Relaxed surfaces of Zr5Si3B (P63/mcm)

Miller indices refer to the conventional cell with roughly a = 8.0 Å, c = 5.6 Å. A slab's termination, or an adsorbate's site, needn't be the most stable one. Unless it was free, the lattice is the bulk crystal's, which may come from another functional.

A (10-10) slab (4 B, 12 Si and 20 Zr atoms), relaxed in r2SCAN:
36
Lattice="5.6137 0 0 0 8.0586 0 0 0 27.5105" pbc="T T F"
Si 4.21 1.68 7.579
Si 1.403 6.379 7.579
Zr 0 4.029 7.998
Zr 2.807 4.029 7.998
Zr 1.403 0.97 8.546
Zr 4.21 7.088 8.546
B 0 0 10.246
B 2.807 0 10.246
Zr 4.21 1.969 10.309
Si 1.403 3.164 10.272
Si 4.21 4.894 10.272
Zr 1.403 6.09 10.309
Zr 1.403 0.972 11.963
Zr 4.21 7.086 11.963
Zr 0 4.029 12.585
Zr 2.807 4.029 12.585
Si 4.21 1.603 13.045
Si 1.403 6.456 13.045
Si 1.403 2.426 14.465
Si 4.21 5.632 14.465
Zr 0 0 14.926
Zr 2.807 0 14.926
Zr 4.21 3.057 15.548
Zr 1.403 5.002 15.548
Si 4.21 0.865 17.239
Zr 1.403 2.061 17.201
Zr 4.21 5.998 17.201
Si 1.403 7.194 17.239
B 0 4.029 17.265
B 2.807 4.029 17.265
Zr 4.21 3.059 18.964
Zr 1.403 4.999 18.964
Zr 0 0 19.513
Zr 2.807 0 19.513
Si 1.403 2.35 19.932
Si 4.21 5.709 19.932

A (0001) slab (4 B, 12 Si and 20 Zr atoms), relaxed in r2SCAN with the first 15 atoms held:
36
Lattice="8.0586 0 0 -4.0293 6.979 0 0 0 26.2273" pbc="T T F"
Si 3.194 0 11.71
Zr 6.091 0 11.71
Zr 0.984 1.704 11.71
Si -1.597 2.766 11.71
Si 2.432 4.213 11.71
Zr -3.045 5.275 11.71
B 0 0 13.114
Zr 4.029 2.326 13.114
Zr 0 4.653 13.114
Zr 1.968 0 14.517
Si 4.865 0 14.517
Zr -0.984 1.704 14.517
Si 1.597 2.766 14.517
Si -2.432 4.213 14.517
Zr 3.045 5.275 14.517
Zr 4.029 2.326 7.525
Zr 0 4.653 7.525
Si 4.857 0 8.766
Si 1.601 2.773 8.766
Si -2.429 4.206 8.766
Zr 2.026 0 9.1
Zr -1.013 1.755 9.1
Zr 3.016 5.224 9.1
B 0 0 10.236
Zr 4.029 2.326 10.261
Zr 0 4.653 10.261
B 0 0 16.056
Zr 4.029 2.326 16.087
Zr 0 4.653 16.087
Si 3.167 0 17.15
Si -1.583 2.743 17.15
Si 2.446 4.236 17.15
Zr 6.03 0 17.207
Zr 1.014 1.757 17.207
Zr -3.015 5.222 17.207
B 0 0 18.098

A (11-20) slab (6 B, 18 Si and 30 Zr atoms), relaxed in r2SCAN:
54
Lattice="5.6137 0 0 0 13.9579 0 0 0 26.9947" pbc="T T F"
Zr 4.21 0 7.671
Si 4.21 2.724 7.925
Si 4.21 11.234 7.925
Zr 1.403 1.79 8.52
Zr 1.403 12.168 8.52
Si 4.21 6.979 8.807
B 0.098 0 9.417
B 2.709 0 9.417
Zr 2.862 4.635 9.452
Zr 5.559 4.635 9.452
Zr 2.862 9.323 9.452
Zr 5.559 9.323 9.452
Si 1.403 6.979 10.232
Zr 4.21 1.66 10.505
Zr 4.21 12.298 10.505
Si 1.403 2.772 11.053
Si 1.403 11.186 11.053
Zr 1.403 0 11.446
Zr 4.21 6.979 11.569
Si 4.21 4.217 11.897
Si 4.21 9.741 11.897
Zr 1.403 5.276 12.487
Zr 1.403 8.682 12.487
Si 4.21 0 12.675
Zr 0 2.346 13.497
Zr 2.807 2.346 13.497
B 0 6.979 13.497
B 2.807 6.979 13.497
Zr 0 11.612 13.497
Zr 2.807 11.612 13.497
Si 1.403 0 14.32
Zr 4.21 5.276 14.507
Zr 4.21 8.682 14.507
Si 1.403 4.217 15.098
Si 1.403 9.741 15.098
Zr 1.403 6.979 15.425
Zr 4.21 0 15.549
Si 4.21 2.772 15.942
Si 4.21 11.186 15.942
Zr 1.403 1.66 16.489
Zr 1.403 12.298 16.489
Si 4.21 6.979 16.763
Zr 0.055 4.635 17.543
Zr 2.752 4.635 17.543
Zr 0.055 9.323 17.543
Zr 2.752 9.323 17.543
B 2.905 0 17.577
B 5.515 0 17.577
Si 1.403 6.979 18.188
Zr 4.21 1.79 18.474
Zr 4.21 12.168 18.474
Si 1.403 2.724 19.07
Si 1.403 11.234 19.07
Zr 1.403 0 19.324

A (11-22) slab (10 B, 30 Si and 50 Zr atoms), relaxed in r2SCAN:
90
Lattice="9.8211 0 0 0 13.9579 0 0 0 25.5603" pbc="T T F"
Si 0.464 0 7.773
Zr 5.095 1.642 7.81
Zr 5.095 12.316 7.81
Zr 1.588 2.427 8.046
Zr 6.63 4.654 8.047
Zr 6.63 9.304 8.047
Zr 1.588 11.531 8.046
B 6.669 0 8.133
Si 9.338 4.214 8.052
Si 9.338 9.744 8.052
Zr 4.175 6.979 8.264
Zr 9.383 6.979 8.342
Si 3.977 4.11 8.464
Si 3.977 9.848 8.464
Si 3.003 0 8.632
B 1.933 6.979 8.744
Zr 8.275 1.692 8.852
Zr 8.275 12.266 8.852
Si 6.709 6.979 9.545
Zr 1.717 5.104 9.942
Zr 1.717 8.854 9.942
Si 6.06 2.791 10.173
Si 6.06 11.167 10.173
B 3.161 6.979 10.265
Zr 3.268 2.26 10.441
Zr 3.268 11.698 10.441
Zr 5.855 0 10.511
B 8.269 0 10.549
Zr 8.151 4.711 10.511
Zr 8.151 9.247 10.511
Zr 0.87 0 10.555
Si 0.452 2.745 10.673
Si 0.452 11.213 10.673
Zr 4.915 5.31 11.037
Zr 4.915 8.648 11.037
Si 9.71 6.979 11.185
Si 3.431 0 12.125
Zr 8.205 1.728 12.218
Zr 8.205 12.23 12.218
Si 2.822 4.216 12.531
Si 2.822 9.742 12.531
Zr 2.506 6.979 12.676
B 0 0 12.78
Zr 4.911 2.334 12.78
Zr 0 4.644 12.78
B 4.911 6.979 12.78
Zr 0 9.314 12.78
Zr 4.911 11.624 12.78
Zr 7.315 6.979 12.884
Si 6.999 4.216 13.029
Si 6.999 9.742 13.029
Zr 1.616 1.728 13.343
Zr 1.616 12.23 13.343
Si 6.39 0 13.436
Si 0.111 6.979 14.375
Zr 4.907 5.31 14.523
Zr 4.907 8.648 14.523
Si 9.369 2.745 14.887
Si 9.369 11.213 14.887
B 1.552 0 15.011
Zr 3.966 0 15.049
Zr 8.951 0 15.006
Zr 1.67 4.711 15.049
Zr 1.67 9.247 15.049
Zr 6.554 2.26 15.119
Zr 6.554 11.698 15.119
B 6.66 6.979 15.295
Si 3.761 2.791 15.387
Si 3.761 11.167 15.387
Zr 8.104 5.104 15.618
Zr 8.104 8.854 15.618
Si 3.112 6.979 16.016
Zr 1.546 1.692 16.708
Zr 1.546 12.266 16.708
B 7.888 6.979 16.816
Si 6.818 0 16.928
Si 5.844 4.11 17.097
Si 5.844 9.848 17.097
Zr 0.438 6.979 17.218
Zr 5.646 6.979 17.296
B 3.152 0 17.428
Zr 8.234 2.427 17.514
Si 0.483 4.214 17.508
Zr 3.191 4.654 17.513
Zr 3.191 9.304 17.513
Si 0.483 9.744 17.508
Zr 8.234 11.531 17.514
Zr 4.726 1.642 17.75
Zr 4.726 12.316 17.75
Si 9.357 0 17.787

A (10-12) slab (8 B, 24 Si and 40 Zr atoms), relaxed in r2SCAN:
72
Lattice="8.0586 0 0 0 15.0445 0 0 0 25.4165" pbc="T T F"
Si 6.441 2.271 8.04
Si 5.617 9.671 8.109
B 8.006 14.265 8.23
Zr 0.943 1.169 8.283
Zr 0.178 4.241 8.286
Zr 3.884 11.703 8.301
Zr 3.13 8.585 8.426
Si 0.914 6.926 8.753
Si 3.129 14.46 8.78
Zr 5.96 14.616 8.939
Zr 3.964 2.027 9.099
Zr 6.072 7.076 9.063
Zr 0.069 9.507 9.15
Si 5.683 4.295 9.495
Si 6.372 11.763 9.615
Zr 0.983 12.887 9.631
Zr 3.085 5.436 9.665
B 8.037 15.007 9.996
B 4.06 7.494 10.168
Si 1.62 3.089 10.302
Si 2.425 10.552 10.304
Zr 7.08 2.122 10.798
Zr 8.024 5.347 10.931
Zr 5.012 9.641 10.898
Zr 4.056 12.842 10.928
Zr 1.968 0.528 11.381
Si 4.838 0.528 11.411
Si 7.236 8.046 11.467
Zr 2.043 8.055 11.468
Zr 4.076 3.245 11.767
Zr 8.021 10.751 11.807
Zr 7.061 14.006 12.032
Zr 5.049 6.477 12.145
Si 2.452 5.477 12.433
Si 1.585 12.999 12.435
B 8.054 1.06 12.681
B 4.024 8.557 12.735
Si 6.481 4.14 12.983
Si 5.614 11.662 12.982
Zr 1.019 3.14 13.271
Zr 3.031 10.655 13.385
Zr 0.046 6.372 13.65
Zr 3.991 13.911 13.61
Si 3.207 1.571 13.95
Zr 6.072 1.561 13.948
Si 0.808 9.089 14.005
Zr 5.997 9.089 14.035
Zr 3.995 4.27 14.486
Zr 0.026 11.82 14.488
Zr 0.983 15.02 14.519
Zr 3.051 7.495 14.618
Si 5.65 6.528 15.115
Si 6.455 14.11 15.112
B 0.03 2.123 15.249
B 4.008 9.655 15.42
Zr 7.115 4.181 15.752
Zr 5.012 11.774 15.785
Si 2.343 12.899 15.801
Si 1.653 5.322 15.921
Zr 4.098 0.109 16.266
Zr 7.993 7.59 16.318
Zr 2.043 2.541 16.354
Zr 1.931 10.046 16.477
Si 7.158 10.202 16.636
Si 4.944 2.691 16.663
Zr 7.159 1.032 16.99
Zr 4.207 5.376 17.13
Zr 4.972 8.448 17.133
Zr 7.914 12.958 17.115
B 3.976 10.396 17.186
Si 1.588 14.991 17.307
Si 2.412 7.346 17.377

A (10-11) slab (12 B, 36 Si and 60 Zr atoms), relaxed in r2SCAN:
108
Lattice="9.8211 0 0 3.2087 14.6984 0 0 0 28.1732" pbc="T T F"
Zr 4.882 7.853 7.703
Zr 1.848 4.423 7.752
B 3.61 6.005 7.987
Zr 8.251 3.726 8.218
Zr 4.833 11.123 8.262
Si 9.702 6.151 8.424
Si 6.488 13.55 8.541
Si 2.795 9.308 8.678
Zr 3.312 1.503 8.776
Si 6.199 1.941 8.809
Zr 4.974 4.353 8.766
Zr 11.532 11.852 8.844
Zr 9.541 8.906 8.912
Si 6.82 9.281 8.957
Si 0.663 2.167 9.085
B 4.757 6.554 9.5
B 11.453 13.968 9.644
Zr 7.26 6.62 9.812
Zr 2.391 6.722 9.788
Zr 4.023 14.025 9.795
Zr 9.079 14.009 9.751
Si 2.723 3.889 10.314
Si 9.416 11.328 10.429
Zr 6.601 11.629 10.386
Zr 9.726 4.394 10.538
Si 6.949 3.991 10.716
Zr 8.284 1.426 10.759
Zr 4.862 8.749 10.843
Si 3.729 11.397 10.797
Si 6.591 14.431 11.043
Zr 4.816 2.169 11.213
Si 9.823 7.136 11.169
Zr 11.367 9.537 11.17
B 0.064 0.013 11.948
Zr 1.657 1.802 11.929
Zr 4.89 5.548 11.851
B 6.497 7.346 11.922
Zr 8.122 9.159 11.924
Zr 11.475 12.893 11.919
Si 6.445 0.213 12.515
Zr 1.616 5.134 12.626
Si 3.082 7.559 12.564
Zr 8.102 12.526 12.601
Zr 8.116 5.919 13.015
Si 6.003 10.617 13.01
Zr 4.858 13.235 13.008
Si 9.382 3.27 13.078
Zr 6.584 2.917 13.313
Zr 3.207 10.272 13.363
Si 10.203 10.78 13.412
Si 3.798 3.471 13.531
B 1.611 0.698 14.063
Zr 4.035 0.737 14.097
Zr 9.028 0.698 14.09
Zr 5.689 8.055 14.077
B 8.113 8.094 14.11
Zr 10.517 8.095 14.083
Si 5.926 5.322 14.642
Si 12.55 12.711 14.762
Zr 9.726 13.219 14.81
Zr 3.14 5.875 14.86
Si 10.162 5.523 15.095
Zr 1.607 2.874 15.159
Zr 8.074 10.256 15.166
Si 6.929 12.874 15.163
Zr 8.107 3.658 15.547
Si 6.642 1.234 15.61
Zr 4.83 10.965 15.572
Si 3.279 8.58 15.659
Zr 8.067 6.991 16.245
B 9.659 8.779 16.225
Zr 4.811 14.332 16.249
B 3.226 1.446 16.251
Zr 4.834 3.245 16.322
Zr 11.278 10.598 16.254
Si 9.722 1.657 17.004
Zr 4.908 6.623 16.96
Zr 11.387 13.954 17.004
Si 6.341 9.06 17.13
Zr 4.862 0.044 17.33
Zr 11.261 7.367 17.415
Si 9.203 12.094 17.376
Si 2.774 4.802 17.457
Zr 9.818 4.399 17.635
Si 3.517 12.163 17.744
Zr 6.332 11.862 17.787
Si 7.001 4.904 17.859
Zr 7.332 2.071 18.386
Zr 2.464 2.173 18.361
Zr 3.853 9.482 18.422
Zr 8.909 9.467 18.378
B 11.301 9.523 18.53
B 4.966 2.239 18.673
Si 9.061 6.626 19.088
Si 6.112 14.21 19.217
Zr 11.222 11.639 19.329
Zr 3.391 14.585 19.261
Zr 4.749 4.44 19.407
Si 3.525 6.852 19.364
Zr 6.411 7.289 19.397
Si 10.137 14.183 19.495
Si 6.445 9.941 19.632
Si 9.843 2.642 19.75
Zr 8.1 12.368 19.912
Zr 1.473 5.066 19.955
B 6.114 2.788 20.186
Zr 7.875 4.37 20.421
Zr 4.842 0.94 20.47

A (21-30) slab (8 B, 24 Si and 40 Zr atoms), relaxed in r2SCAN:
72
Lattice="5.6137 0 0 0 21.3211 0 0 0 27.0949" pbc="T T F"
Si 4.21 2.43 7.566
Zr 4.21 21.006 7.827
Zr 1.403 1.6 8.341
Si 4.21 18.366 8.576
Zr 2.813 4.526 8.784
Zr 5.607 4.526 8.784
Zr 1.403 19.394 8.993
Si 1.403 6.888 9.136
B 0.1 0.002 9.54
B 2.707 0.002 9.54
Zr 4.21 1.847 10.302
Zr 4.21 7.244 10.263
Si 4.21 10.031 10.253
Si 4.21 14.351 10.266
Zr 2.86 16.766 10.429
Zr 5.561 16.766 10.429
Si 1.403 2.99 10.665
Zr 1.403 9.075 10.911
Zr 4.21 19.89 10.915
Si 4.21 4.626 11.214
Zr 2.859 12.178 11.336
Zr 5.562 12.178 11.336
Zr 1.403 0.367 11.54
Zr 1.403 5.738 11.636
Si 1.403 14.626 11.65
Si 1.403 18.895 11.659
B 2.842 7.618 12.196
B 5.579 7.618 12.196
Si 4.21 0.607 12.741
Si 4.21 17.639 12.747
Zr 4.21 9.452 12.961
Zr 4.21 14.862 13.003
Zr 0 3.064 13.116
Zr 2.807 3.064 13.116
Si 1.403 10.633 13.247
Zr 4.21 6.144 13.547
Zr 1.403 16.7 13.548
Si 4.21 12.211 13.848
Zr 0 19.78 13.979
Zr 2.806 19.78 13.979
Zr 1.403 7.982 14.092
Zr 1.403 13.392 14.134
Si 1.403 5.205 14.348
Si 1.403 0.916 14.354
B 0.035 15.226 14.899
B 2.772 15.226 14.899
Si 4.21 3.949 15.436
Si 4.21 8.218 15.445
Zr 4.21 17.106 15.459
Zr 4.21 1.156 15.555
Zr 0.052 10.666 15.759
Zr 2.755 10.666 15.759
Si 1.403 18.218 15.881
Zr 1.403 2.954 16.18
Zr 4.21 13.769 16.184
Si 4.21 19.854 16.43
Zr 0.053 6.078 16.666
Zr 2.754 6.078 16.666
Si 1.403 8.493 16.829
Si 1.403 12.813 16.842
Zr 1.403 15.6 16.832
Zr 1.403 20.997 16.793
B 2.907 1.521 17.555
B 5.514 1.521 17.555
Si 4.21 15.956 17.959
Zr 4.21 3.45 18.102
Zr 0.007 18.318 18.311
Zr 2.8 18.318 18.311
Si 1.403 4.478 18.518
Zr 4.21 21.244 18.754
Zr 1.403 1.838 19.268
Si 1.403 20.414 19.528

A (21-31) slab (20 B, 60 Si and 100 Zr atoms), relaxed in r2SCAN:
180
Lattice="13.8201 0 0 -4.422 19.1381 0 0 0 26.9369" pbc="T T F"
B 12.185 0.829 7.869
Zr 2.15 4.024 8.091
Si 11.453 4.518 8.084
Zr -0.166 13.55 8.128
Si 9.308 14.067 8.108
B 13.613 0.097 8.291
Zr 2.284 0.547 8.281
Zr 6.66 6.53 8.263
Zr 0.181 10.135 8.259
Zr 4.388 16.045 8.312
Si 5.041 0.174 8.592
B -2.1 9.526 8.596
Si 2.898 9.766 8.611
Zr 10.101 2.239 8.682
Si 7.483 3.812 8.729
Si 5.204 13.4 8.742
Zr -0.482 2.522 8.789
Si 4.226 5.63 8.813
Zr -1.543 7.176 8.756
Zr -2.699 11.874 8.776
Zr 7.673 11.98 8.84
Si 1.93 15.178 8.815
Zr -3.849 16.828 8.769
Zr 1.879 7.207 8.892
Zr -0.405 16.739 8.895
Zr 4.677 2.909 9.019
Si 6.646 9.222 8.974
Si 4.373 18.713 9.038
Zr 2.451 12.482 9.052
Zr 9.307 5.702 9.34
Zr 9.469 9.009 9.304
Zr 7.052 15.235 9.403
Zr 7.109 18.453 9.4
Si -2.232 14.608 9.458
Si 0.165 5.098 9.573
B 0.092 8.464 9.833
B -2.137 18.001 9.848
Zr 6.888 1.594 10.168
Zr 4.678 11.189 10.218
Si 2.153 2.329 10.28
Si -0.075 11.89 10.298
Zr 4.617 7.895 10.465
Zr 2.346 17.434 10.491
Zr 11.495 4.548 10.794
Si 7.536 7.532 10.766
Zr 9.23 14.084 10.83
Si 11.8 1.658 10.937
Si 9.586 11.226 10.911
Si 5.225 17.044 10.863
Zr 0.572 0.132 10.988
Si 8.876 3.444 11.019
Zr 3.97 0.132 11.146
Zr 2.913 4.987 11.135
Zr 6.318 5 11.069
B 2.338 7.347 11.12
Si 10.885 7.278 11.114
Zr -1.609 9.705 11.052
Zr 1.77 9.712 11.146
Zr 4.069 14.55 11.139
B 0.078 16.891 11.127
Si 6.625 13.036 11.171
Zr 0.679 14.543 11.167
Si 8.667 16.821 11.153
Zr 9.186 0.631 11.511
Zr 6.981 10.216 11.518
Zr 0.051 6.832 11.687
Zr -2.194 16.363 11.683
Zr 0.05 3.383 11.829
Zr -2.183 12.957 11.806
Si 4.847 2.757 11.873
Si 2.606 12.33 11.915
B 4.623 6.248 12.242
B 2.366 15.809 12.29
Si 6.614 0.106 12.601
Zr 9.256 9 12.632
Si 4.408 9.677 12.608
Zr 7.033 18.563 12.667
Zr 9.207 5.593 12.875
Zr 6.945 15.175 12.929
Zr 2.302 2.324 13.116
Zr 0.072 11.899 13.137
Si 0.28 9.033 13.344
Si -1.965 18.61 13.342
Zr 7.494 2.744 13.449
B 6.934 5.095 13.428
Si 12.304 5.138 13.404
Zr 6.373 7.446 13.414
Zr 2.923 7.484 13.424
Si 10.057 14.699 13.417
Zr 0.668 17.062 13.43
Zr 10.941 2.687 13.507
Si 1.552 5.05 13.52
Zr 5.236 12.303 13.523
Zr 8.686 12.265 13.513
Si -0.694 14.611 13.533
B 4.675 14.654 13.509
Zr 4.115 17.005 13.488
Si -0.246 1.139 13.595
Si 11.329 10.716 13.593
Zr 11.537 7.85 13.8
Zr 9.307 17.425 13.82
Zr 4.664 4.574 14.008
Zr 2.402 14.156 14.062
Si 9.417 0.505 14.336
Zr 4.576 1.186 14.27
Si 7.202 10.072 14.329
Zr 2.354 10.749 14.305
B 9.243 3.94 14.647
B 6.987 13.501 14.695
Si 9.003 7.419 15.022
Zr -0.028 6.792 15.131
Zr -2.261 16.366 15.108
Si 6.763 16.992 15.064
Zr -0.017 3.386 15.254
Zr -2.262 12.917 15.25
Zr 4.628 9.533 15.419
Zr 2.423 19.118 15.426
Zr 12.061 0.479 15.791
Si 2.942 2.928 15.784
B 11.532 2.858 15.81
Zr 7.54 5.199 15.798
Zr 10.93 5.206 15.77
Si 4.984 6.713 15.766
Zr 9.839 10.037 15.791
B 9.271 12.402 15.817
Si 0.725 12.471 15.823
Zr 8.696 14.762 15.802
Zr 1.639 0.479 15.948
Zr -0.602 10.044 15.885
Zr 5.291 14.749 15.868
Si 2.733 16.305 15.917
Si 2.023 8.523 16.026
Si -0.191 18.091 16
Si 6.384 2.705 16.074
Zr 2.379 5.665 16.107
Zr 0.114 15.201 16.143
Si 4.073 12.217 16.171
Zr 9.263 2.315 16.446
Zr 6.992 11.854 16.472
Si 11.684 7.859 16.639
Zr 6.931 8.56 16.718
Si 9.456 17.42 16.657
Zr 4.721 18.155 16.769
B -0.074 1.748 17.089
B -2.303 11.285 17.104
Si -2.376 14.651 17.364
Zr 4.5 1.296 17.537
Zr 4.557 4.514 17.533
Si 0.021 5.141 17.479
Zr 2.14 10.74 17.633
Zr 2.302 14.047 17.597
Si 7.236 1.036 17.899
Zr 9.158 7.267 17.885
Zr 6.932 16.84 17.918
Zr 12.014 3.01 18.042
Si 4.963 10.527 17.963
Zr 9.73 12.542 18.044
Si 9.679 4.571 18.122
Zr 3.936 7.769 18.097
Si 7.383 14.119 18.124
Zr -1.729 17.227 18.148
Zr 1.638 2.921 18.168
Si 6.405 6.349 18.195
Zr 0.488 7.875 18.161
Zr -0.668 12.573 18.181
Si 4.126 15.937 18.208
Si 10.99 0.437 18.345
Si 8.711 9.983 18.326
B -0.111 10.223 18.341
Zr 1.508 17.51 18.255
B 2.418 0.514 18.646
Zr 7.221 3.704 18.625
Zr 13.747 0.064 18.656
Zr 11.428 9.614 18.678
Zr 4.949 13.219 18.674
Si 2.301 5.682 18.828
Zr 11.775 6.199 18.809
Zr 9.459 15.725 18.846
Si 0.156 15.231 18.853
B -0.576 18.92 19.068
